Relaxed structures from a DFT study of interstitial H in amorphous In-Ga-Zn oxide (In:Ga:Zn = 3:2:1)

They can include metastable forms and reference structures, such as a clean host or a free molecule. Learned potentials proposed many of the starting structures, and made any amorphous part.

A periodic cell (Ga24HIn36O102Zn12, charge +1), relaxed in HSE06:
175
Lattice="12.9798 0 0 0 12.9798 0 0 0 12.9798" pbc="T T T"
O 2.378 3.387 0.042
O 6.566 9.591 0
O 3.681 11.274 0.001
O 1.863 6.781 0.115
O 4.559 5.006 0.293
In 8.095 3.24 0.548
O 0.43 9.289 0.545
Ga 10.102 1.063 0.601
In 8.304 7.475 0.576
In 10.961 5.051 0.708
In 4.568 2.94 0.773
O 4.289 8.607 0.796
O 8.256 1.081 0.87
Zn 4.074 12.951 1.016
O 8.96 5.471 1.107
O 10.192 2.862 1.218
Ga 0.947 3.7 1.176
O 12.053 6.818 1.184
O 11.262 12.786 1.223
In 9.868 10.83 1.341
Ga 5.267 10.047 1.392
Ga 5.731 5.822 1.509
Zn 2.878 7.584 1.591
In 0.454 0.301 1.694
O 2.532 0.927 1.763
O 9.39 8.704 1.848
O 6.788 4.164 2.015
O 1.183 11.347 1.954
O 5.421 11.824 1.98
O 0.097 2.319 2.074
O 5.45 1.486 2.16
In 7.121 0.167 2.401
O 1.542 4.886 2.525
H 2.562 10.628 2.511
O 4.272 6.385 2.612
O 6.963 6.803 2.614
In 0.114 9.572 2.649
O 4.048 3.538 2.779
O 8.536 11.606 2.804
O 11.465 4.8 2.889
O 3.299 10.08 2.883
O 11.225 10.489 2.864
In 0.035 6.289 3.019
O 1.522 7.898 2.981
In 11.317 2.759 3.099
O 5.961 9.536 3.104
In 8.241 5.218 3.225
Ga 3.213 5.045 3.355
In 3.346 1.691 3.452
Zn 6.101 2.897 3.534
Ga 10.105 8.204 3.524
O 10.33 0.988 3.779
O 11.933 8.011 3.842
O 0.018 0.069 3.904
In 5.649 7.656 3.951
In 4.57 11.334 3.979
In 11.024 12.049 4.147
O 7.439 1.366 4.193
In 7.605 10.284 4.199
O 9.497 6.544 4.267
O 9.305 3.689 4.373
O 3.038 12.766 4.439
In 2.501 8.934 4.649
O 0.866 10.287 4.604
Ga 1.405 11.982 4.692
Ga 9.085 1.849 4.782
O 9.212 9.205 4.814
O 6.374 11.861 4.776
O 6.628 4.35 4.884
Zn 10.908 5.192 4.851
O 4.791 1.881 5.008
O 1.89 2.346 5.024
O 3.952 7.527 4.986
Ga 0.312 1.427 5.207
O 3.181 4.86 5.211
O 12.913 5.613 5.175
O 12.044 2.721 5.256
O 6.604 8.519 5.641
Zn 12.654 7.563 5.7
O 3.786 10.374 5.66
In 6.335 0.563 5.999
In 1.244 4.181 6.03
Zn 8.462 7.78 6.044
O 11.039 11.479 6.131
Zn 3.196 1.193 6.218
In 5.021 3.705 6.182
O 0.966 0.013 6.3
O 1.492 7.954 6.257
In 8.259 4.164 6.369
O 9.383 1.944 6.599
In 3.392 6.565 6.68
O 10.431 4.751 6.788
O 6.661 2.406 6.937
O 7.883 6.142 6.909
O 11.107 7.761 6.872
O 4.469 12.973 7.199
Ga 5.839 8.695 7.321
Ga 4.232 11.135 7.256
O 7.797 12.556 7.256
O 3.624 2.716 7.438
In 11.226 2.858 7.41
In 10.603 9.751 7.546
O 0.4 2.808 7.623
Zn 1.436 9.286 7.607
In 12.443 12.209 7.551
O 2.059 5.323 7.682
O 5.035 5.279 7.657
O 8.542 9.298 7.651
O 4.084 8.201 7.783
O 5.896 10.484 7.818
Ga 9.436 0.302 7.893
Ga 10.856 6.232 7.872
O 11.257 0.827 8.118
O 12.695 10.21 8.119
O 2.7 10.681 8.212
Ga 7.769 10.958 8.253
Ga 6.703 5.87 8.36
O 7.916 4.029 8.51
Ga 7.208 2.325 8.699
O 6.535 7.723 8.719
O 9.725 11.532 8.653
Zn 4.253 1.071 8.918
O 12.209 5.66 8.94
In 3.147 4.033 8.974
Ga 0.896 1.8 9.055
Zn 0.974 6.355 9.061
O 9.66 6.633 9.25
O 0.739 12.885 9.227
O 8.653 1.293 9.307
O 1.5 8.182 9.301
O 10.742 3.351 9.555
In 8.295 8.301 9.644
Ga 2.138 11.703 9.623
O 5.829 1.786 9.703
O 2.604 2.011 9.732
O 10.638 9.024 9.735
In 3.519 8.445 9.765
O 7.805 10.34 10.116
In 9.076 4.833 10.191
O 7.164 5.749 10.224
In 12.783 9.517 10.202
O 3.687 12.479 10.164
O 1.452 4.918 10.376
Ga 9.768 2.08 10.533
Zn 9.984 10.839 10.573
O 0.124 2.142 10.715
O 4.117 4.279 10.696
In 12.404 4.304 10.728
Ga 10.674 7.33 10.858
O 4.769 9.627 10.9
O 1.611 10.467 10.872
O 11.836 11.219 11.001
In 12.367 0.159 11.203
O 4.195 7.036 11.162
O 12.423 7.761 11.301
Ga 4.584 11.417 11.372
Zn 5.956 1.289 11.543
O 8.815 3.282 11.538
In 5.822 5.017 11.524
O 10.72 5.514 11.504
O 9.042 7.867 11.633
O 10.54 0.978 11.739
O 6.203 12.249 11.722
In 2.264 1.693 11.799
Ga 7.403 10.86 11.881
In 2.802 5.377 11.952
Ga 5.211 8.227 12.231
O 6.294 3.081 12.438
O 9.135 11.085 12.431
O 1.028 0.074 12.502
O 4.186 1.272 12.474
O 12.702 4.242 12.888
O 6.415 6.786 12.906
In 1.632 10.889 12.924
Ga 0.212 7.558 12.959

A periodic cell (Ga24HIn36O102Zn12, charge +1), relaxed in r2SCAN:
175
Lattice="12.9798 0 0 0 12.9798 0 0 0 12.9798" pbc="T T T"
O 2.351 3.304 0.002
O 1.832 6.664 0.129
O 3.664 11.205 0.145
O 4.481 4.962 0.266
In 8.068 3.278 0.533
In 8.19 7.5 0.505
Ga 10.085 1.109 0.648
O 0.527 9.197 0.566
In 10.911 5.065 0.718
In 4.525 2.92 0.753
O 4.28 8.552 0.846
O 8.239 1.112 0.859
Zn 4.12 0 1.08
Ga 0.968 3.819 1.108
O 8.884 5.444 1.096
O 10.203 2.908 1.237
O 12.009 6.85 1.225
In 9.7 10.611 1.358
O 11.255 12.908 1.415
In 0.392 0.493 1.498
Ga 5.693 5.76 1.494
Zn 2.848 7.461 1.582
Ga 4.637 10.15 1.653
O 9.274 8.597 1.918
O 0.809 11.432 1.861
O 0.153 2.448 2.035
O 6.72 4.116 2.032
O 2.491 0.474 2.092
O 5.424 1.474 2.136
O 5.406 11.834 2.07
In 7.111 0.157 2.363
O 1.518 4.924 2.52
O 4.248 6.316 2.605
O 6.917 6.792 2.591
In 0.057 9.464 2.617
O 3.927 3.463 2.738
O 11.148 10.381 2.785
O 8.493 11.582 2.77
O 11.392 4.844 2.927
O 3.195 10.384 2.936
O 1.531 7.87 2.983
In 0.009 6.289 3.06
In 11.403 2.812 3.151
In 8.184 5.208 3.243
O 5.818 9.549 3.165
Ga 3.182 4.997 3.367
Ga 1.806 11.857 3.451
In 3.381 1.639 3.568
Zn 6.121 2.858 3.556
Ga 10.065 8.166 3.579
In 11.248 12.229 3.652
O 0.218 0.156 3.811
O 10.372 1.093 3.755
In 5.603 7.623 3.944
O 11.896 8.001 3.89
In 7.58 10.231 4.142
O 7.475 1.333 4.186
In 4.644 11.344 4.175
O 9.435 6.523 4.32
O 0.906 10.438 4.379
O 9.283 3.676 4.504
In 2.47 9.023 4.622
O 3.066 12.729 4.603
Ga 9.105 1.821 4.821
O 6.62 4.411 4.865
Zn 10.859 5.218 4.888
O 3.873 7.537 4.939
O 9.188 9.198 4.856
O 6.474 11.812 4.933
O 4.915 1.919 4.995
O 1.955 2.342 5.038
Ga 0.433 1.305 5.236
O 3.161 4.832 5.212
O 12.854 5.633 5.19
O 12.212 2.722 5.298
H 12.543 10.969 5.306
Zn 12.632 7.558 5.739
O 6.564 8.477 5.671
O 11.73 11.437 5.657
O 3.911 10.226 5.775
In 6.335 0.578 6.029
In 1.167 4.147 5.998
Zn 8.431 7.818 6.088
In 5.005 3.711 6.183
O 1.447 8.012 6.211
Zn 2.988 1.085 6.386
In 8.206 4.233 6.387
O 9.636 1.657 6.594
In 3.365 6.555 6.64
O 0.994 0.519 6.844
O 10.413 4.733 6.816
O 11.025 7.719 6.835
O 6.809 2.399 6.927
O 7.935 6.198 7.002
O 4.486 0.006 7.219
Ga 5.683 8.687 7.279
Ga 4.178 11.173 7.301
O 3.687 2.689 7.447
In 11.31 2.897 7.417
O 7.778 12.509 7.411
O 5.086 5.368 7.53
O 2.005 5.39 7.643
Zn 1.512 9.269 7.611
In 12.441 12.173 7.603
O 8.554 9.36 7.702
In 10.654 9.636 7.656
O 0.446 3.195 7.831
O 3.982 8.175 7.823
Ga 9.457 0.269 7.86
Ga 10.775 6.221 7.889
O 5.793 10.443 7.916
O 12.744 10.118 8.087
Ga 7.569 10.891 8.233
O 10.383 11.693 8.186
O 2.698 10.682 8.273
O 11.7 1.054 8.391
Ga 6.649 5.965 8.356
O 7.974 3.973 8.53
Ga 7.281 2.271 8.73
O 6.468 7.811 8.732
Ga 0.65 1.598 8.815
Zn 4.254 1.12 8.915
In 2.822 3.902 8.935
Zn 0.93 6.361 9.008
O 12.099 5.854 9.08
O 8.772 1.232 9.308
O 9.586 6.654 9.26
O 1.494 8.164 9.315
O 0.691 12.676 9.411
O 2.469 1.832 9.532
O 10.726 3.399 9.577
O 5.907 1.649 9.705
In 8.242 8.302 9.691
O 10.688 9.021 9.743
Ga 2.182 11.666 9.724
In 3.503 8.45 9.839
O 8.003 10.477 10.07
In 9.031 4.816 10.207
O 7.109 5.762 10.193
In 12.87 9.472 10.209
O 1.4 4.919 10.341
O 3.715 12.472 10.264
Ga 9.838 2.068 10.556
O 4.025 4.177 10.586
O 0.156 2.115 10.679
In 12.387 4.254 10.706
Ga 10.716 7.249 10.81
Zn 10.072 10.592 10.831
O 1.735 10.348 10.941
O 4.786 9.623 10.965
In 12.36 0.115 11.119
O 4.212 7.008 11.197
O 11.887 11.103 11.179
O 12.428 7.734 11.325
O 8.773 3.217 11.52
In 5.729 4.966 11.452
O 10.655 5.48 11.527
Ga 4.56 11.384 11.481
Zn 5.931 1.232 11.576
In 2.22 1.696 11.611
O 9.122 7.914 11.618
O 10.579 0.964 11.801
O 6.195 12.176 11.849
In 2.791 5.344 11.886
Ga 7.393 10.776 11.863
Ga 5.272 8.204 12.286
O 6.247 3.046 12.408
O 1.047 0.064 12.465
O 4.107 1.214 12.489
O 9.111 11.1 12.472
O 6.828 9.254 12.744
O 12.698 4.345 12.857
O 6.373 6.625 12.886
Ga 0.204 7.484 12.967
In 1.575 10.887 12.958

A periodic cell (Ga24HIn36O102Zn12, charge +1), relaxed in HSE06:
175
Lattice="12.9798 0 0 0 12.9798 0 0 0 12.9798" pbc="T T T"
O 1.835 6.678 0.108
O 3.657 11.214 0.157
O 4.487 4.955 0.268
In 8.075 3.274 0.521
In 8.21 7.463 0.453
Ga 10.112 1.134 0.631
O 0.532 9.209 0.586
In 10.913 5.063 0.719
In 4.531 2.922 0.757
O 8.27 1.118 0.868
O 4.282 8.568 0.86
Zn 4.127 0.009 1.086
Ga 0.977 3.84 1.099
O 8.89 5.444 1.093
O 10.205 2.928 1.22
O 12.024 6.828 1.222
O 11.323 0.028 1.421
In 9.624 10.544 1.39
In 0.441 0.525 1.485
Ga 5.693 5.753 1.509
Zn 2.839 7.46 1.585
Ga 4.617 10.161 1.678
O 9.277 8.536 1.895
O 0.821 11.459 1.857
O 0.184 2.468 2.032
O 6.741 4.108 2.031
O 2.513 0.506 2.09
O 5.446 1.483 2.119
O 5.397 11.837 2.097
In 7.11 0.164 2.339
O 1.524 4.95 2.504
O 4.236 6.311 2.603
O 6.889 6.761 2.642
In 0.035 9.48 2.618
O 3.917 3.455 2.734
O 11.146 10.439 2.733
O 8.42 11.549 2.747
O 11.41 4.822 2.926
O 1.508 7.883 2.983
O 3.188 10.392 2.953
In 11.427 2.795 3.12
In 0.004 6.292 3.058
In 8.174 5.195 3.242
O 5.797 9.546 3.188
Ga 3.179 4.992 3.365
Ga 1.803 11.862 3.452
In 3.368 1.651 3.582
Zn 6.13 2.838 3.56
Ga 10.029 8.107 3.573
In 11.303 12.27 3.604
O 10.379 1.105 3.742
O 0.252 0.186 3.8
O 11.867 8.007 3.865
In 5.58 7.627 3.958
O 7.482 1.294 4.187
In 7.542 10.239 4.154
In 4.623 11.346 4.194
O 9.441 6.475 4.307
O 0.896 10.441 4.357
O 9.259 3.668 4.526
In 2.446 9.022 4.626
O 3.062 12.738 4.59
Ga 9.108 1.812 4.812
O 9.128 9.16 4.808
O 6.614 4.376 4.878
Zn 10.87 5.177 4.883
O 3.847 7.54 4.939
O 4.91 1.911 4.997
O 1.957 2.36 5.05
O 6.439 11.782 4.984
Ga 0.44 1.317 5.242
O 3.157 4.835 5.211
O 12.865 5.638 5.18
O 12.209 2.719 5.287
H 12.573 11.027 5.274
O 11.775 11.513 5.616
Zn 12.617 7.57 5.719
O 6.527 8.451 5.698
O 3.862 10.241 5.781
In 6.325 0.571 6.028
In 1.173 4.162 6.001
Zn 8.399 7.832 6.11
In 5.011 3.699 6.189
O 1.426 8.039 6.214
Zn 2.988 1.092 6.395
In 8.205 4.231 6.382
O 9.644 1.637 6.58
In 3.38 6.549 6.639
O 1 0.528 6.841
O 10.443 4.73 6.825
O 11.027 7.734 6.849
O 6.806 2.375 6.928
O 7.935 6.183 6.999
O 4.477 12.976 7.225
Ga 5.686 8.668 7.318
Ga 4.172 11.164 7.31
In 11.312 2.883 7.402
O 7.76 12.499 7.424
O 3.695 2.701 7.458
O 5.102 5.371 7.506
O 2.015 5.399 7.649
Zn 1.502 9.272 7.633
In 12.444 12.187 7.589
O 8.563 9.367 7.701
In 10.661 9.634 7.695
Ga 9.439 0.255 7.834
O 0.444 3.205 7.814
Ga 10.777 6.225 7.887
O 3.995 8.141 7.851
O 5.784 10.428 7.924
O 12.737 10.137 8.105
O 10.396 11.7 8.115
Ga 7.558 10.882 8.239
O 2.71 10.67 8.303
O 11.726 1.065 8.379
Ga 6.654 5.959 8.356
O 8.013 3.941 8.506
Ga 7.296 2.255 8.72
Ga 0.646 1.61 8.815
O 6.504 7.799 8.752
Zn 4.262 1.123 8.918
In 2.82 3.907 8.937
Zn 0.93 6.361 9.02
O 12.072 5.941 9.14
O 9.568 6.635 9.248
O 8.791 1.224 9.293
O 1.498 8.172 9.341
O 0.697 12.687 9.405
O 2.47 1.849 9.538
O 10.747 3.399 9.578
O 5.92 1.649 9.703
In 8.276 8.306 9.688
O 10.68 9.015 9.748
Ga 2.176 11.671 9.733
In 3.502 8.44 9.851
O 8.004 10.468 10.067
In 9.034 4.798 10.193
O 7.096 5.691 10.179
In 12.871 9.486 10.222
O 1.392 4.915 10.345
O 3.705 12.476 10.28
Ga 9.85 2.065 10.54
O 4.021 4.222 10.57
O 0.162 2.117 10.677
In 12.39 4.246 10.721
Ga 10.749 7.206 10.773
Zn 10.083 10.555 10.893
O 4.752 9.625 10.981
O 1.707 10.377 10.962
In 12.378 0.12 11.119
O 4.213 7.019 11.213
O 11.884 11.121 11.154
O 12.413 7.776 11.352
O 8.777 3.205 11.506
In 5.725 4.959 11.464
O 10.654 5.46 11.524
Ga 4.547 11.384 11.49
Zn 5.922 1.237 11.571
In 2.223 1.708 11.608
O 9.145 7.882 11.593
O 10.595 0.966 11.785
In 2.792 5.35 11.884
Ga 7.384 10.761 11.85
O 6.188 12.158 11.852
Ga 5.264 8.206 12.301
O 6.252 3.053 12.414
O 1.059 0.081 12.457
O 4.106 1.234 12.493
O 9.093 11.057 12.501
O 6.843 9.22 12.702
O 12.691 4.339 12.857
O 6.372 6.615 12.905
O 2.348 3.318 12.964
Ga 0.206 7.501 12.977
In 1.577 10.894 12.972

A periodic cell (Ga24HIn36O102Zn12, charge +1), relaxed in r2SCAN:
175
Lattice="12.9798 0 0 0 12.9798 0 0 0 12.9798" pbc="T T T"
O 2.345 3.298 0.024
O 1.836 6.693 0.112
O 3.64 11.213 0.159
O 4.484 4.982 0.27
In 8.06 3.301 0.518
In 8.215 7.57 0.494
O 0.471 9.212 0.51
Ga 10.036 1.101 0.593
In 4.537 2.936 0.745
In 10.918 5.058 0.712
O 8.192 1.126 0.808
O 4.276 8.568 0.842
Zn 4.079 0.01 1.09
Ga 0.946 3.757 1.14
O 8.898 5.45 1.085
O 12.027 6.851 1.212
O 10.188 2.871 1.251
In 9.851 10.806 1.296
O 11.159 12.806 1.269
In 0.246 0.406 1.544
Ga 5.71 5.782 1.488
Zn 2.864 7.45 1.568
Ga 4.599 10.159 1.668
O 9.354 8.695 1.842
O 0.813 11.378 1.891
O 6.717 4.126 2.025
O 2.434 0.444 2.139
O 5.408 1.475 2.136
O 0.124 2.378 2.066
O 5.349 11.841 2.107
In 7.091 0.159 2.328
O 1.531 4.91 2.513
In 0.011 9.435 2.549
O 4.256 6.322 2.606
O 6.941 6.805 2.594
O 3.928 3.458 2.731
O 8.449 11.576 2.674
O 11.438 4.812 2.901
O 11.17 10.438 2.852
In 0.027 6.281 3.041
O 1.539 7.914 2.965
O 3.146 10.391 2.988
In 11.354 2.777 3.166
In 8.208 5.203 3.218
O 5.77 9.54 3.175
Ga 3.198 4.992 3.367
Ga 1.86 11.924 3.401
Ga 10.07 8.18 3.506
In 3.402 1.641 3.572
Zn 6.15 2.852 3.554
O 10.4 0.976 3.776
O 0.181 0.059 3.898
O 11.91 8.009 3.852
In 5.637 7.602 3.966
In 7.586 10.232 4.043
In 11.219 12.082 4.06
O 7.492 1.317 4.169
O 9.485 6.516 4.245
In 4.656 11.335 4.206
O 0.911 10.439 4.417
O 9.331 3.621 4.454
In 2.528 8.966 4.616
O 3.081 12.731 4.626
Ga 9.13 1.766 4.822
O 6.666 4.4 4.849
O 9.175 9.192 4.785
Zn 10.89 5.222 4.851
O 6.499 11.786 4.937
O 4.941 1.914 4.991
O 1.962 2.331 5.036
O 3.901 7.482 4.956
H 0.263 10.64 5.121
Ga 0.441 1.302 5.249
O 3.189 4.813 5.213
O 12.888 5.639 5.17
O 12.213 2.708 5.292
Zn 12.631 7.556 5.726
O 6.57 8.467 5.676
O 3.883 10.217 5.781
In 6.37 0.565 6.023
In 1.198 4.153 5.995
O 11.49 11.293 5.968
Zn 8.456 7.863 6.085
In 5.044 3.69 6.193
O 1.436 8.061 6.186
Zn 3.001 1.083 6.398
In 8.252 4.233 6.356
O 9.656 1.647 6.602
In 3.447 6.519 6.679
O 10.435 4.742 6.77
O 11.028 7.748 6.804
O 1.001 0.507 6.856
O 6.817 2.399 6.917
O 7.993 6.209 6.957
O 4.505 12.979 7.22
Ga 5.726 8.679 7.301
Ga 4.19 11.164 7.307
In 11.326 2.915 7.404
O 7.845 12.528 7.375
O 3.696 2.689 7.452
O 5.156 5.364 7.513
In 10.699 9.748 7.517
O 2.035 5.39 7.645
Zn 1.526 9.258 7.636
O 8.602 9.425 7.627
In 12.443 12.177 7.662
O 0.472 3.183 7.82
O 4.025 8.161 7.848
Ga 9.506 0.284 7.927
Ga 10.787 6.245 7.852
O 5.814 10.45 7.89
O 12.784 10.132 8.14
Ga 7.588 10.921 8.195
Ga 6.731 5.963 8.341
O 2.719 10.676 8.286
O 11.684 1.06 8.38
O 7.984 4.005 8.499
O 10.337 11.709 8.545
Ga 7.27 2.307 8.724
O 6.568 7.815 8.714
Ga 0.663 1.6 8.825
Zn 4.261 1.11 8.927
In 2.815 3.89 8.947
O 12.128 5.804 8.997
Zn 0.935 6.365 9.003
O 9.612 6.651 9.236
O 8.746 1.275 9.314
O 1.509 8.154 9.321
O 0.703 12.692 9.435
O 2.478 1.828 9.551
O 10.729 3.417 9.553
In 8.351 8.383 9.636
O 5.906 1.669 9.708
O 10.658 9.044 9.689
Ga 2.189 11.66 9.73
In 3.503 8.445 9.86
O 7.968 10.51 10.029
In 9.041 4.848 10.207
O 7.112 5.74 10.187
In 12.837 9.485 10.215
O 1.394 4.922 10.348
O 3.717 12.472 10.285
Ga 9.833 2.105 10.536
O 4.013 4.181 10.597
Zn 10.084 10.835 10.569
O 0.157 2.118 10.68
In 12.385 4.264 10.698
Ga 10.707 7.278 10.801
O 1.734 10.339 10.936
O 4.778 9.628 10.977
In 12.356 0.123 11.145
O 4.238 7.005 11.208
O 11.905 11.111 11.219
O 12.438 7.713 11.279
In 5.714 5.006 11.443
O 8.793 3.255 11.523
O 10.693 5.492 11.512
Ga 4.573 11.386 11.501
Zn 5.941 1.233 11.582
In 2.208 1.691 11.634
O 9.104 7.872 11.586
O 10.565 0.988 11.758
In 2.778 5.332 11.903
Ga 7.441 10.792 11.855
O 6.203 12.179 11.871
Ga 5.295 8.222 12.288
O 6.241 3.063 12.393
O 9.168 11.125 12.381
O 1.02 0.071 12.519
O 4.1 1.215 12.506
O 6.842 9.279 12.739
O 12.696 4.304 12.874
O 6.394 6.651 12.898
Ga 0.198 7.481 12.931
In 1.549 10.899 12.936

A periodic cell (Ga24HIn36O102Zn12, charge +1), relaxed in HSE06:
175
Lattice="12.9798 0 0 0 12.9798 0 0 0 12.9798" pbc="T T T"
O 2.338 3.312 0.014
O 1.84 6.713 0.089
O 3.63 11.223 0.17
O 4.489 4.981 0.273
In 8.062 3.305 0.502
In 8.232 7.569 0.457
O 0.465 9.225 0.53
Ga 10.041 1.115 0.566
In 4.544 2.944 0.746
In 10.92 5.053 0.715
O 8.199 1.139 0.796
O 4.276 8.587 0.857
Zn 4.071 0.02 1.101
Ga 0.939 3.758 1.137
O 8.905 5.456 1.081
O 10.183 2.874 1.244
O 12.041 6.827 1.206
O 11.166 12.826 1.233
In 9.848 10.818 1.299
In 0.242 0.404 1.54
Ga 5.711 5.782 1.505
Zn 2.856 7.452 1.571
Ga 4.575 10.173 1.691
O 9.365 8.687 1.81
O 0.818 11.39 1.893
O 0.122 2.37 2.05
O 6.736 4.122 2.024
O 5.419 1.483 2.122
O 5.338 11.845 2.13
O 2.435 0.456 2.154
In 7.084 0.172 2.294
O 1.528 4.918 2.501
O 4.241 6.316 2.605
O 6.912 6.781 2.647
In 12.975 9.449 2.557
O 8.399 11.569 2.616
O 3.913 3.446 2.721
O 11.172 10.487 2.843
O 11.463 4.784 2.893
In 0.025 6.282 3.035
O 1.519 7.928 2.967
O 3.139 10.398 3.008
In 11.361 2.755 3.148
In 8.203 5.198 3.209
O 5.753 9.538 3.193
Ga 3.193 4.982 3.362
Ga 1.863 11.936 3.403
Ga 10.039 8.144 3.481
In 3.396 1.648 3.584
Zn 6.168 2.834 3.556
O 10.412 0.961 3.773
O 11.883 8.013 3.822
O 0.193 0.074 3.9
In 5.611 7.61 3.985
In 7.568 10.254 3.995
In 11.264 12.088 4.091
O 7.503 1.283 4.163
O 9.504 6.476 4.207
In 4.643 11.331 4.227
O 0.899 10.452 4.406
O 9.325 3.604 4.466
In 2.502 8.967 4.631
O 3.087 12.74 4.622
O 9.106 9.16 4.726
Ga 9.138 1.75 4.814
Zn 10.905 5.19 4.839
O 6.677 4.367 4.86
O 4.945 1.906 4.986
O 1.964 2.346 5.042
O 3.867 7.479 4.957
O 6.484 11.76 4.957
H 0.266 10.647 5.12
O 3.197 4.806 5.208
O 12.903 5.642 5.158
Ga 0.449 1.316 5.255
O 12.202 2.696 5.28
Zn 12.609 7.568 5.7
O 6.523 8.414 5.713
O 3.848 10.226 5.788
In 6.362 0.55 6.013
In 1.218 4.172 5.999
O 11.52 11.293 5.981
Zn 8.423 7.894 6.102
In 5.068 3.662 6.202
O 1.39 8.113 6.187
In 8.267 4.246 6.339
Zn 2.995 1.078 6.408
O 9.681 1.603 6.587
In 3.501 6.489 6.678
O 1.002 0.501 6.844
O 10.46 4.735 6.773
O 11.029 7.762 6.816
O 6.822 2.367 6.912
O 8.023 6.206 6.954
O 4.5 12.964 7.224
Ga 5.728 8.65 7.344
Ga 4.184 11.15 7.317
In 11.337 2.901 7.386
O 7.813 12.512 7.383
O 3.707 2.692 7.462
O 5.2 5.353 7.485
In 10.716 9.755 7.545
O 2.069 5.397 7.648
O 8.617 9.437 7.619
Zn 1.51 9.259 7.667
In 12.445 12.196 7.675
O 0.482 3.191 7.796
Ga 10.793 6.246 7.849
Ga 9.463 0.268 7.907
O 4.038 8.115 7.878
O 5.804 10.426 7.902
O 12.779 10.158 8.178
Ga 7.573 10.903 8.193
Ga 6.767 5.943 8.339
O 2.73 10.662 8.316
O 11.736 1.088 8.386
O 7.992 4.002 8.47
O 10.342 11.733 8.52
Ga 7.271 2.309 8.713
O 6.612 7.794 8.728
Ga 0.66 1.621 8.837
Zn 4.266 1.107 8.93
In 2.821 3.89 8.953
O 12.123 5.853 9.026
Zn 0.949 6.362 9.005
O 9.613 6.638 9.233
O 8.754 1.289 9.291
O 1.516 8.158 9.351
O 0.717 12.709 9.439
O 10.743 3.424 9.549
O 2.48 1.847 9.565
In 8.385 8.389 9.631
O 5.913 1.677 9.706
O 10.644 9.05 9.684
Ga 2.185 11.66 9.741
In 3.504 8.424 9.874
O 7.969 10.506 10.022
In 9.049 4.837 10.198
O 7.113 5.686 10.184
In 12.829 9.503 10.235
O 3.708 12.473 10.299
O 1.393 4.917 10.352
Ga 9.843 2.109 10.516
O 4.013 4.229 10.585
Zn 10.079 10.841 10.578
O 0.166 2.127 10.689
In 12.388 4.268 10.706
Ga 10.722 7.252 10.785
O 4.74 9.628 10.994
O 1.7 10.367 10.959
In 12.37 0.134 11.146
O 4.251 7.011 11.227
O 11.895 11.138 11.195
O 12.418 7.752 11.301
O 8.799 3.251 11.509
In 5.709 5.023 11.455
O 10.698 5.481 11.51
Ga 4.561 11.385 11.51
Zn 5.93 1.245 11.578
In 2.202 1.7 11.641
O 9.116 7.85 11.565
O 10.574 0.996 11.734
Ga 7.438 10.788 11.846
In 2.775 5.33 11.908
O 6.196 12.166 11.87
Ga 5.29 8.229 12.306
O 6.242 3.079 12.396
O 9.159 11.107 12.388
O 1.019 0.084 12.524
O 4.092 1.235 12.515
O 6.853 9.261 12.703
O 12.685 4.293 12.875
O 6.398 6.655 12.926
Ga 0.199 7.498 12.938
In 1.549 10.905 12.951
